Relaxed structures from a DFT study of these cases:
- a (001) superlattice of rutile TiO2 and SnO2; 1 and 3 cation planes in turn, stress-free
- rutile SnO2; stress-free

They can include metastable forms, forms that only their symmetry keeps from distorting, and reference structures, such as a clean host or a free molecule. Many lattices were held, and may come from another functional. Learned potentials proposed many of the starting structures, and made any amorphous part.

A crystal, started in the rutile structure (Sn3TiO8), relaxed in PBEsol with the lattice free:
{"group": "Cmmm", "cell": {"a": 6.673, "b": 6.683, "c": 6.307}, "sites": [["O", "4g", 0.194, 0.5, 0], ["O", "4h", 0.2035, 0.5, 0.5], ["O", "8n", 0, 0.1901, 0.2615], ["Sn", "2a", 0, 0, 0], ["Sn", "4l", 0, 0.5, 0.2547], ["Ti", "2d", 0, 0, 0.5]]}

A crystal, started in the rutile structure (Sn3TiO8), relaxed in r2SCAN+rVV10 with the lattice free:
{"group": "Cmmm", "cell": {"a": 6.647, "b": 6.66, "c": 6.294}, "sites": [["O", "4g", 0.1944, 0.5, 0], ["O", "4h", 0.2033, 0.5, 0.5], ["O", "8n", 0, 0.1909, 0.2604], ["Sn", "2a", 0, 0, 0], ["Sn", "4l", 0, 0.5, 0.2543], ["Ti", "2d", 0, 0, 0.5]]}

A crystal, started in the rutile structure (Sn3TiO8), relaxed in LDA with the lattice free:
{"group": "Cmmm", "cell": {"a": 6.613, "b": 6.623, "c": 6.266}, "sites": [["O", "4g", 0.1942, 0.5, 0], ["O", "4h", 0.2038, 0.5, 0.5], ["O", "8n", 0, 0.1903, 0.2614], ["Sn", "2a", 0, 0, 0], ["Sn", "4l", 0, 0.5, 0.2547], ["Ti", "2d", 0, 0, 0.5]]}
